Relaxed structures from a DFT study of these cases:
- Sn on Zn's site with added H near the interface of amorphous Al2O3 on amorphous InGaZn4O7
- Sn on Zn's site near the interface of amorphous Al2O3 on amorphous InGaZn4O7

They can include metastable forms and reference structures, such as a clean host or a free molecule. Learned potentials proposed many of the starting structures, and made any amorphous part.

A periodic cell (Al52Ga11HIn11O155SnZn43, charge +3), relaxed in r2SCAN:
274
Lattice="11 0 0 0 11 0 0 0 25.5228" pbc="T T T"
O 2.166 0.325 -0.002
Al 3.604 1.359 0.003
Zn 0.542 1.346 0.096
O 8.407 7.699 0.125
O 5.574 3.987 0.16
Zn 5.027 8.603 0.346
Al 10.65 4.595 0.379
Ga 6.625 0.5 0.472
Zn 2.128 7.023 0.519
In 7.434 5.738 0.59
O 6.96 9.73 0.581
O 3.176 8.844 0.833
Zn 8.631 2.284 1.388
O 2.997 5.569 1.425
O 5.984 7.168 1.401
O 3.993 1.878 1.668
O 10.437 1.533 1.789
O 6.858 1.361 2.096
O 7.772 3.944 2.07
In 7.689 8.42 2.074
In 5.71 3.174 2.228
O 10.837 4.443 2.187
Zn 4.484 6.421 2.344
O 1.069 7.484 2.404
Zn 1.442 5.549 2.639
O 8.651 6.57 2.587
Zn 10.722 10.797 2.566
Zn 2.487 8.845 2.727
O 9.564 9.297 2.89
O 1.717 10.66 2.93
Ga 3.111 0.935 2.979
Zn 0.353 2.693 3.153
Zn 10.334 7.465 3.174
O 4.942 4.811 3.336
In 8.973 4.752 3.617
O 3.924 7.793 3.647
O 6.999 9.543 3.675
Zn 6.365 0.55 3.772
O 2.187 2.357 3.816
O 4.43 10.925 3.796
Zn 5.306 8.934 4.407
O 5.411 2.425 4.494
O 2.035 5.352 4.502
Ga 8.753 9.992 4.537
O 10.363 0.183 4.663
In 3.51 3.746 4.702
O 10.241 3.319 4.753
Zn 5.853 5.739 4.801
Zn 1.164 10.586 4.865
O 10.083 6.349 4.985
Zn 2.819 7.071 5.077
O 7.801 0.486 5.183
O 7.665 4.964 5.303
O 1.594 8.694 5.287
O 6.51 7.386 5.524
Zn 4.47 0.581 5.643
Zn 9.544 1.621 5.812
In 0.435 4.78 5.775
O 9.084 8.676 5.804
Ga 8.284 6.861 5.894
O 4.715 4.713 6.082
O 2.508 0.277 6.152
In 6.457 3.255 6.22
O 4.732 9.591 6.2
In 10.946 8.007 6.458
O 1.908 3.541 6.694
O 3.335 7.424 6.941
Zn 7.15 0.322 7
O 5.445 1.379 7.107
Zn 1.572 1.64 7.078
Sn 2.843 9.414 7.064
O 8.106 2.173 7.206
Zn 5.629 8.135 7.162
O 0.573 6.177 7.389
O 10.733 1.439 7.569
O 8.756 6.848 7.732
O 0.911 9.321 7.797
Zn 4.728 5.247 7.946
O 7.08 9.649 8.085
O 6.282 4.081 8.195
Zn 2.262 6.645 8.337
O 5.694 6.84 8.545
Zn 4.273 1.03 8.613
Zn 9.736 2.784 8.582
Ga 2.075 3.762 8.567
Zn 0.146 10.865 8.708
H 6.464 9.885 8.796
O 3.67 10.166 8.756
O 2.615 2.03 8.926
Zn 6.962 2.471 8.944
Zn 7.361 5.658 8.851
Zn 10.273 5.679 8.903
O 3.207 5.06 9.143
In 8.643 8.417 9.221
O 8.827 4.411 9.307
O 0.455 4 9.389
O 9.575 10.191 9.687
O 2.396 7.591 9.94
O 5.649 1.405 10.03
O 8.552 2.036 10.098
O 10.398 7.174 10.173
O 1.205 0.003 10.361
O 7.573 7.109 10.417
Zn 5.589 7.363 10.414
In 2.79 9.534 10.629
Ga 8.591 0.365 10.825
In 2.198 1.719 11.066
Ga 8.45 3.697 11.136
Ga 1.01 7.252 11.081
Zn 5.472 10.633 11.055
Zn 3.44 5.208 11.228
O 6.618 3.966 11.292
O 4.716 8.858 11.281
O 7.276 10.226 11.301
Ga 5.384 2.605 11.433
Zn 0.418 4.384 11.368
O 3.676 3.256 11.527
Zn 10.821 10.055 11.531
O 3.651 0.276 11.764
O 9.622 4.975 11.828
Zn 8.944 6.939 11.806
O 4.962 6.182 11.919
O 1.194 8.809 12.033
O 0.68 2.649 12.14
O 1.655 5.773 12.055
O 9.714 0.425 12.255
O 9.45 8.65 12.627
Zn 6.461 5.333 12.783
O 8.427 2.679 12.868
Zn 4.724 7.816 13.035
O 5.653 1.609 13.091
Zn 7.844 9.596 13.094
Ga 10.152 2.012 13.173
Al 4.125 0.551 13.455
O 8 6.248 13.607
Zn 0.023 8.576 13.735
Zn 9.668 5.289 13.814
O 2.985 7.541 13.88
Ga 7.096 2.445 14.123
Zn 4.264 3.313 14.081
Al 1.973 6.086 14.061
O 6.345 8.342 14.093
O 3.13 1.714 14.151
Zn 1.508 2.736 14.177
O 2.672 4.443 14.231
O 0.189 6.667 14.23
O 6.145 4.084 14.308
O 4.221 10 14.337
O 0.202 1.235 14.405
O 10.483 3.705 14.401
O 7.203 10.668 14.583
O 1.238 9.64 14.83
Al 7.56 7.324 14.987
Al 2.85 8.926 14.957
Al 5.791 9.777 15.257
Al 0.349 0.002 15.566
O 7.79 1.914 15.748
O 9.061 7.815 15.825
O 9.69 10.416 15.934
Al 8.12 0.207 15.972
O 4.307 5.69 15.997
O 1.782 6.025 15.993
O 4.551 3.235 16.128
Al 10.711 3.764 16.134
Al 5.865 4.789 16.063
Al 0.138 6.724 16.072
Al 2.916 4.447 16.161
O 6.779 6.387 16.221
O 1.452 3.258 16.265
O 5.314 0.175 16.535
O 10.067 5.41 16.581
O 3.181 8.424 16.596
O 6.417 8.926 16.688
O 7.366 4.16 16.974
Al 9.709 8.974 16.974
O 0.869 0.538 17.075
Al 4.809 1.794 17.113
O 0.316 8.211 17.071
O 9.81 2.849 17.265
Al 3.489 6.502 17.409
Al 7.922 2.529 17.545
Al 1.574 2.003 17.552
Al 8.517 5.369 17.55
O 7.721 0.077 17.719
Al 6.4 7.475 17.795
Al 1.91 8.667 17.839
O 3.252 1.55 17.93
O 3.037 4.735 17.934
Al 6.072 10.27 17.969
O 6.13 2.356 18.203
O 5.008 6.551 18.418
O 7.763 6.619 18.563
O 2.406 7.21 18.631
O 9.441 9.451 18.666
O 2.213 10.055 18.842
O 1.054 2.953 18.942
O 8.733 1.931 19.142
Al 10.157 3.085 19.13
O 9.149 4.595 19.102
O 5.928 8.838 19.052
O 5.073 0.16 19.304
Al 8.922 0.167 19.251
Al 3.312 0.37 19.252
Al 2.475 4.198 19.492
Al 5.719 3.107 19.73
O 3.914 3.111 20.102
O 6.432 4.702 20.066
O 1.103 5.316 20.08
Al 5.16 5.934 20.064
O 0.706 8.433 20.135
Al 9.98 8.524 20.057
Al 8.159 5.643 20.157
O 10.656 0.274 20.256
Al 1.992 6.982 20.337
Al 1.169 10.167 20.405
O 9.31 7.019 20.477
O 3.538 5.588 20.636
Al 4.991 8.659 20.552
O 7.729 10.789 20.557
Al 6.08 0.348 20.834
O 2.428 0.457 20.793
O 10.491 3.05 20.977
O 3.27 8.353 20.99
O 5.875 2.065 21.156
O 5.816 7.174 21.16
Al 0.537 4.385 21.432
O 5.259 10.004 21.648
Al 10.718 1.439 21.675
O 9.535 9.203 21.666
Al 4.218 2.624 21.838
O 2.154 3.769 22.048
O 8.366 5.563 22.037
O 1.794 6.669 22.154
Al 9.005 7.308 22.199
Al 8.356 10.463 22.232
O 0.942 10.089 22.345
O 9.216 1.097 22.529
Al 3.258 5.345 22.493
Al 2.324 0.329 22.584
O 3.927 1.156 22.799
O 4.676 4.078 22.808
Al 2.943 8.076 22.767
O 7.586 7.992 22.944
O 6.814 0.308 23.018
O 1.032 1.621 22.978
O 10.779 4.842 22.992
Al 5.939 7.228 23.029
O 4.183 6.829 23.153
Al 8.953 4.581 23.338
Al 10.588 9.374 23.314
O 7.551 3.377 23.382
O 10.402 7.517 23.352
Al 5.033 10.579 23.371
Al 7.882 1.654 23.535
O 3.225 9.846 23.507
Al 0.84 6.355 23.688
Al 1.622 3.291 23.777
Al 6.034 4.224 23.931
O 8.928 9.931 23.917
O 2.247 5.104 24.092
O 6.521 5.888 24.126
O 5.713 8.865 24.087
O 1.929 7.851 24.284
Al 7.605 8.903 24.519
O 3.007 2.769 24.768
Al 2.102 9.568 25.03
O 5.028 0.416 25.074
O 0.379 3.198 25.125
O 9.051 4.747 25.135
O 0.265 9.565 25.069
O 8.004 1.478 25.266
Zn 3.579 4.444 25.501
O 0.308 6.186 25.5
Zn 10.304 7.887 25.516

A periodic cell (Al52Ga11HIn11O155SnZn43, charge +3), relaxed in HSE06:
274
Lattice="11 0 0 0 11 0 0 0 25.5228" pbc="T T T"
Zn 0.551 1.354 0.077
O 5.578 3.981 0.149
O 8.411 7.711 0.12
Zn 5.035 8.607 0.332
Al 10.662 4.603 0.36
Ga 6.628 0.5 0.454
Zn 2.128 7.027 0.499
In 7.454 5.756 0.578
O 6.96 9.732 0.569
O 3.176 8.843 0.808
Zn 8.64 2.281 1.368
O 3.008 5.582 1.407
O 5.999 7.172 1.387
O 4.009 1.865 1.651
O 10.453 1.536 1.778
O 6.862 1.365 2.074
O 7.79 3.95 2.058
In 7.693 8.428 2.061
In 5.733 3.178 2.204
O 10.854 4.454 2.165
Zn 4.494 6.429 2.331
O 1.066 7.486 2.394
Zn 1.457 5.561 2.626
O 8.649 6.575 2.575
Zn 10.727 10.811 2.581
Zn 2.486 8.846 2.699
O 9.56 9.305 2.881
O 1.736 10.669 2.938
Ga 3.128 0.944 2.974
Zn 0.364 2.712 3.138
Zn 10.33 7.475 3.172
O 4.964 4.814 3.309
In 8.978 4.761 3.604
O 3.926 7.8 3.636
O 7.002 9.538 3.662
Zn 6.378 0.571 3.765
O 2.218 2.378 3.796
O 4.446 10.953 3.811
Zn 5.308 8.941 4.405
O 5.451 2.453 4.474
O 2.05 5.346 4.493
Ga 8.753 9.979 4.531
In 3.546 3.761 4.649
O 10.364 0.172 4.66
O 10.249 3.333 4.735
Zn 5.872 5.723 4.801
Zn 1.169 10.573 4.866
O 10.089 6.334 4.971
Zn 2.818 7.083 5.068
O 7.808 0.467 5.184
O 7.68 4.965 5.292
O 1.581 8.684 5.29
O 6.517 7.379 5.525
Zn 4.445 0.554 5.663
Zn 9.544 1.615 5.809
In 0.448 4.782 5.756
O 9.102 8.653 5.779
Ga 8.291 6.852 5.887
O 4.713 4.7 6.063
O 2.489 0.264 6.172
In 6.453 3.247 6.216
O 4.707 9.572 6.203
In 10.949 7.992 6.451
O 1.865 3.546 6.72
O 3.307 7.428 6.944
Zn 7.139 0.326 6.994
O 5.43 1.375 7.1
Zn 1.56 1.647 7.088
Sn 2.828 9.405 7.074
O 8.09 2.171 7.2
Zn 5.631 8.124 7.157
O 0.551 6.169 7.378
O 10.72 1.427 7.579
O 8.748 6.854 7.727
O 0.896 9.314 7.779
Zn 4.716 5.239 7.938
O 7.087 9.648 8.085
O 6.276 4.081 8.174
Zn 2.241 6.643 8.339
O 5.681 6.832 8.546
Zn 4.259 1.034 8.618
Zn 9.721 2.77 8.597
Ga 2.048 3.764 8.581
Zn 0.133 10.844 8.715
Zn 7.355 5.66 8.841
H 6.483 9.883 8.798
O 3.646 10.168 8.754
O 2.599 2.037 8.939
Zn 10.263 5.672 8.917
Zn 6.95 2.486 8.953
O 3.19 5.059 9.135
In 8.648 8.405 9.213
O 8.808 4.405 9.32
O 0.439 4.005 9.412
O 9.556 10.176 9.697
O 2.366 7.608 9.933
O 5.633 1.41 10.034
O 8.535 2.033 10.109
O 10.395 7.167 10.186
O 7.571 7.129 10.412
Zn 5.584 7.36 10.418
O 1.208 10.995 10.362
In 2.782 9.533 10.628
Ga 8.588 0.364 10.836
In 2.191 1.709 11.07
Ga 1.007 7.251 11.091
Zn 5.46 10.635 11.069
Ga 8.439 3.692 11.15
Zn 3.438 5.195 11.242
O 6.61 3.947 11.316
O 4.7 8.861 11.274
O 7.263 10.259 11.337
Ga 5.37 2.592 11.449
Zn 0.408 4.38 11.397
O 3.666 3.242 11.521
Zn 10.813 10.041 11.527
O 3.638 0.276 11.782
O 9.606 4.968 11.845
Zn 8.93 6.945 11.812
O 4.959 6.184 11.927
O 1.192 8.806 12.039
O 1.653 5.774 12.062
O 9.73 0.433 12.242
O 0.687 2.639 12.151
O 9.452 8.652 12.641
Zn 6.449 5.324 12.803
O 8.431 2.669 12.887
Zn 4.71 7.824 13.036
O 5.641 1.611 13.11
Zn 7.843 9.595 13.108
Ga 10.156 2.003 13.178
Al 4.114 0.551 13.47
O 7.99 6.253 13.62
Zn 0.032 8.57 13.747
Zn 9.663 5.294 13.832
O 2.98 7.546 13.901
Ga 7.096 2.439 14.139
Zn 4.261 3.302 14.124
Al 1.978 6.088 14.087
O 6.339 8.347 14.101
O 3.126 1.711 14.168
Zn 1.504 2.734 14.195
O 2.674 4.447 14.249
O 6.142 4.073 14.327
O 0.196 6.666 14.253
O 0.188 1.237 14.425
O 10.491 3.712 14.413
O 4.216 10.004 14.355
O 7.204 10.666 14.604
O 1.235 9.649 14.85
Al 7.546 7.327 15
Al 2.843 8.931 14.977
Al 5.791 9.778 15.267
Al 0.345 0.008 15.585
O 7.786 1.907 15.767
O 9.041 7.823 15.838
Al 8.113 0.202 15.994
O 4.304 5.683 16.011
O 1.787 6.024 16.012
O 9.688 10.42 15.953
Al 10.718 3.772 16.142
Al 5.862 4.786 16.078
Al 0.148 6.719 16.089
O 4.556 3.233 16.156
Al 2.916 4.448 16.178
O 6.764 6.386 16.226
O 1.455 3.264 16.279
O 5.319 0.176 16.549
O 10.067 5.416 16.589
O 3.17 8.419 16.61
O 6.401 8.92 16.695
O 7.368 4.164 16.978
Al 9.703 8.972 16.979
O 0.869 0.554 17.085
Al 4.819 1.789 17.138
O 0.308 8.207 17.079
O 9.809 2.872 17.273
Al 3.485 6.5 17.417
Al 1.58 2.011 17.564
Al 7.928 2.539 17.55
Al 8.524 5.36 17.562
O 7.719 0.057 17.733
Al 6.396 7.469 17.798
O 3.255 1.546 17.941
O 3.039 4.735 17.946
Al 1.901 8.659 17.851
Al 6.072 10.262 17.975
O 6.14 2.36 18.218
O 5.003 6.556 18.425
O 7.759 6.609 18.563
O 2.399 7.203 18.636
O 9.448 9.45 18.67
O 2.207 10.051 18.842
O 1.056 2.959 18.949
O 8.746 1.922 19.129
Al 10.161 3.084 19.132
O 9.146 4.592 19.113
O 5.933 8.833 19.057
O 5.072 0.155 19.304
Al 8.923 0.161 19.251
Al 3.311 0.359 19.251
Al 2.481 4.2 19.502
Al 5.72 3.111 19.738
O 3.92 3.117 20.107
O 6.43 4.705 20.071
O 1.11 5.313 20.087
Al 5.161 5.937 20.067
O 0.709 8.433 20.136
Al 9.985 8.527 20.058
Al 8.156 5.647 20.157
O 10.655 0.27 20.255
Al 2 6.977 20.34
Al 1.167 10.168 20.404
O 9.3 7.029 20.472
O 3.543 5.587 20.638
Al 4.999 8.657 20.552
O 7.732 10.793 20.558
Al 6.082 0.349 20.832
O 2.427 0.454 20.787
O 10.496 3.043 20.975
O 3.281 8.346 20.986
O 5.873 2.064 21.157
O 5.821 7.173 21.162
Al 0.544 4.375 21.43
O 5.263 10.005 21.641
Al 10.724 1.432 21.671
O 9.536 9.205 21.662
Al 4.218 2.626 21.839
O 2.162 3.766 22.043
O 8.375 5.567 22.032
O 1.805 6.666 22.148
Al 9.006 7.311 22.192
Al 8.362 10.468 22.227
O 0.939 10.102 22.335
O 9.223 1.097 22.526
Al 3.262 5.343 22.49
Al 2.325 0.33 22.575
O 3.925 1.156 22.794
O 4.68 4.073 22.813
Al 2.956 8.069 22.758
O 7.591 7.985 22.944
O 6.818 0.31 23.006
O 1.036 1.623 22.969
O 10.783 4.842 22.982
Al 5.946 7.225 23.025
O 4.191 6.824 23.15
Al 8.96 4.588 23.332
O 10.408 7.518 23.334
Al 10.592 9.375 23.297
O 7.563 3.381 23.379
Al 5.034 10.578 23.359
Al 7.886 1.657 23.521
O 3.227 9.844 23.489
Al 0.847 6.353 23.672
Al 1.627 3.293 23.768
Al 6.044 4.225 23.929
O 8.93 9.929 23.906
O 2.252 5.102 24.081
O 6.528 5.887 24.126
O 5.718 8.866 24.073
O 1.934 7.851 24.263
Al 7.605 8.905 24.508
O 2.998 2.764 24.771
O 0.272 9.563 25.042
Al 2.104 9.568 25.005
O 5.032 0.414 25.058
O 0.378 3.205 25.106
O 9.059 4.76 25.126
O 8.002 1.478 25.249
O 2.169 0.321 25.504
Al 3.607 1.352 25.51
Zn 3.586 4.439 25.491
O 0.315 6.191 25.479
Zn 10.305 7.887 25.478

A periodic cell (Al52Ga11HIn11O155SnZn43, charge +2, net moment 1 μB), relaxed in HSE06:
274
Lattice="11 0 0 0 11 0 0 0 25.5228" pbc="T T T"
Zn 0.546 1.333 0.054
O 5.518 3.866 0.147
Zn 3.575 4.305 0.082
Zn 2.404 6.782 0.088
O 8.521 7.728 0.179
Al 10.663 4.605 0.325
Zn 5.039 8.621 0.311
Ga 6.634 0.479 0.44
Zn 10.496 7.913 0.431
O 6.942 9.705 0.535
In 7.524 5.805 0.616
O 3.149 8.736 0.733
Zn 8.642 2.26 1.339
O 2.949 5.572 1.418
O 5.96 7.172 1.368
O 10.461 1.543 1.74
O 3.98 1.813 1.655
O 7.787 3.935 2.003
O 6.875 1.332 2.056
O 10.821 4.455 2.127
In 7.629 8.436 2.069
In 5.748 3.145 2.214
Zn 4.443 6.455 2.322
O 0.711 7.6 2.329
Zn 2.32 8.761 2.547
Zn 1.316 5.737 2.554
O 8.54 6.566 2.633
Zn 10.723 10.838 2.598
O 9.43 9.437 2.722
Ga 3.081 0.893 2.977
O 1.703 10.603 2.967
Zn 0.371 2.718 3.088
O 4.901 4.806 3.238
Zn 10.119 7.591 3.433
In 8.998 4.696 3.556
O 3.764 7.816 3.581
O 6.883 9.557 3.634
Zn 6.334 0.584 3.767
O 2.194 2.348 3.77
O 4.404 10.943 3.832
Zn 5.181 8.942 4.345
O 5.494 2.462 4.373
O 1.995 5.337 4.406
Ga 8.688 9.991 4.438
In 3.502 3.759 4.572
O 10.348 0.086 4.667
O 10.235 3.218 4.686
Zn 5.792 5.668 4.741
Zn 1.128 10.415 4.932
O 10.088 6.079 4.951
Zn 2.727 7.072 5.072
O 7.8 0.452 5.171
O 7.607 4.887 5.187
O 9.125 8.354 5.201
O 6.442 7.32 5.431
O 1.429 8.561 5.468
Zn 4.373 0.502 5.679
In 0.459 4.661 5.72
Ga 8.2 6.704 5.728
Zn 9.553 1.569 5.798
O 4.675 4.623 6.02
O 2.447 0.178 6.21
In 6.427 3.221 6.183
O 4.734 9.541 6.203
In 10.757 7.795 6.472
O 1.876 3.483 6.704
O 3.427 7.288 6.884
Zn 7.131 0.351 6.992
O 5.402 1.394 7.018
Zn 1.569 1.579 7.141
Zn 5.746 8.102 7.097
O 8.069 2.156 7.208
Sn 2.967 9.329 7.206
O 0.57 6.04 7.389
O 8.729 6.821 7.522
O 10.705 1.457 7.577
Zn 4.721 5.289 7.871
O 10.451 9.201 7.856
O 7.125 9.645 7.995
O 6.295 4.131 8.117
Zn 2.257 6.629 8.27
O 5.707 6.849 8.525
Zn 4.318 1.124 8.603
Zn 9.756 2.784 8.637
Ga 2.061 3.777 8.552
Zn 7.409 5.741 8.733
H 6.484 9.812 8.695
Zn 10.896 10.848 8.727
O 2.632 2.055 8.923
Zn 10.317 5.633 8.936
O 3.882 10.218 8.855
Zn 7.019 2.584 8.955
In 8.864 8.508 9.031
O 3.202 5.074 9.116
O 8.811 4.447 9.298
O 0.472 3.949 9.454
O 2.297 7.723 9.796
O 5.684 1.486 10.008
O 9.427 10.31 9.963
O 1.195 0 10.248
O 8.571 2.111 10.175
O 10.437 7.122 10.194
O 7.673 7.297 10.271
Zn 5.686 7.415 10.387
In 2.788 9.58 10.621
Zn 5.423 10.646 10.942
In 2.167 1.722 11.018
Ga 8.528 0.504 11.057
Ga 1.048 7.282 11.054
Ga 8.453 3.759 11.159
Zn 3.497 5.199 11.207
O 6.622 3.991 11.328
O 4.707 8.866 11.258
Ga 5.39 2.623 11.443
Zn 0.449 4.406 11.427
O 3.675 3.253 11.507
Zn 10.773 10.085 11.504
O 7.135 10.546 11.633
Zn 8.954 7.023 11.717
O 3.62 0.317 11.772
O 9.636 5.01 11.835
O 5.002 6.226 11.888
O 1.713 5.817 12.036
O 1.191 8.847 12.002
O 0.733 2.662 12.19
O 9.784 0.489 12.38
O 9.446 8.674 12.669
Zn 6.457 5.356 12.811
O 8.435 2.715 12.911
Zn 4.725 7.858 13.009
O 5.617 1.703 13.145
Ga 10.175 2.083 13.247
Zn 7.834 9.593 13.162
Al 4.13 0.576 13.453
O 7.993 6.301 13.598
Zn 0.052 8.606 13.72
Zn 9.675 5.379 13.807
O 2.999 7.579 13.895
Zn 4.29 3.294 14.122
Al 2.014 6.113 14.076
O 6.325 8.358 14.123
O 3.146 1.7 14.22
Ga 7.106 2.48 14.155
Zn 1.557 2.753 14.182
O 2.711 4.468 14.246
O 6.163 4.119 14.347
O 0.235 6.703 14.254
O 4.225 10.03 14.344
O 10.501 3.796 14.396
O 0.182 1.358 14.548
O 7.197 10.669 14.66
O 1.245 9.698 14.823
Al 7.544 7.343 14.998
Al 2.851 8.97 14.963
Al 5.778 9.792 15.288
Al 0.358 0.039 15.598
O 7.791 1.924 15.783
O 9.023 7.852 15.845
Al 8.123 0.218 16.014
O 4.324 5.702 16.024
O 1.822 6.038 16.013
O 9.704 10.447 15.969
Al 10.737 3.791 16.124
Al 5.879 4.806 16.081
Al 0.187 6.731 16.087
O 4.569 3.247 16.163
Al 2.945 4.454 16.177
O 6.786 6.398 16.238
O 1.475 3.286 16.28
O 5.305 0.182 16.572
O 10.091 5.443 16.594
O 3.168 8.453 16.599
O 6.353 8.918 16.717
O 7.379 4.181 16.981
Al 9.712 8.987 16.974
O 0.903 0.538 17.11
Al 4.822 1.798 17.142
O 0.321 8.228 17.06
O 9.829 2.894 17.259
Al 3.485 6.508 17.417
Al 1.593 2.017 17.552
Al 7.943 2.566 17.552
Al 8.535 5.383 17.552
O 7.716 0.039 17.743
Al 6.396 7.478 17.811
Al 1.908 8.681 17.841
O 3.263 1.558 17.957
O 3.058 4.739 17.951
Al 6.064 10.265 17.993
O 6.149 2.367 18.22
O 4.993 6.582 18.444
O 7.754 6.609 18.571
O 2.382 7.209 18.619
O 9.458 9.445 18.671
O 1.069 2.955 18.943
O 2.211 10.046 18.865
O 8.771 1.916 19.105
Al 10.177 3.088 19.117
O 9.143 4.586 19.101
O 5.959 8.838 19.086
Al 8.922 0.155 19.247
O 5.069 0.161 19.325
Al 3.306 0.364 19.267
Al 2.485 4.191 19.496
Al 5.712 3.109 19.738
O 3.912 3.106 20.124
O 6.419 4.704 20.061
O 1.107 5.299 20.064
Al 8.151 5.634 20.149
Al 5.155 5.938 20.078
Al 9.976 8.515 20.062
O 0.702 8.423 20.15
O 10.65 0.26 20.268
Al 1.986 6.963 20.323
Al 1.154 10.156 20.423
O 9.31 7.003 20.461
O 3.538 5.576 20.64
Al 5.005 8.647 20.559
O 7.734 10.81 20.555
O 2.411 0.441 20.804
Al 6.086 0.349 20.86
O 10.507 3.04 20.961
O 3.277 8.329 20.964
O 5.881 2.073 21.161
O 5.808 7.163 21.192
Al 0.538 4.383 21.423
O 9.493 9.187 21.648
O 5.253 9.996 21.64
Al 10.722 1.432 21.671
Al 4.237 2.62 21.852
O 8.341 5.555 22.014
O 2.141 3.784 22.069
O 1.792 6.626 22.129
Al 8.99 7.304 22.176
Al 8.38 10.484 22.221
O 0.913 10.082 22.372
O 9.212 1.121 22.518
Al 3.248 5.339 22.501
Al 2.317 0.318 22.589
Al 2.935 8.075 22.715
O 3.922 1.151 22.793
O 4.67 4.074 22.823
O 6.808 0.319 22.971
O 1.031 1.616 22.969
O 10.756 4.843 22.965
O 7.597 7.923 23
Al 5.933 7.218 23.064
O 4.162 6.834 23.174
Al 8.928 4.595 23.326
O 10.377 7.5 23.286
O 7.534 3.389 23.386
Al 10.578 9.312 23.369
Al 5.037 10.551 23.359
Al 7.864 1.666 23.503
O 3.227 9.836 23.476
Al 0.746 6.374 23.626
Al 1.617 3.283 23.769
O 8.928 9.939 23.894
Al 6.016 4.213 23.972
O 2.274 5.12 24.117
O 5.718 8.859 24.052
O 6.49 5.875 24.195
O 1.865 7.885 24.163
Al 7.674 8.864 24.535
O 2.962 2.715 24.774
Al 2.08 9.539 24.988
O 5.029 0.383 25.053
O 0.365 3.194 25.083
O 9.057 4.764 25.107
O 0.259 9.538 25.099
O 7.994 1.461 25.223
O 2.164 0.282 25.501
Al 3.602 1.31 25.514
O 0.345 6.18 25.452
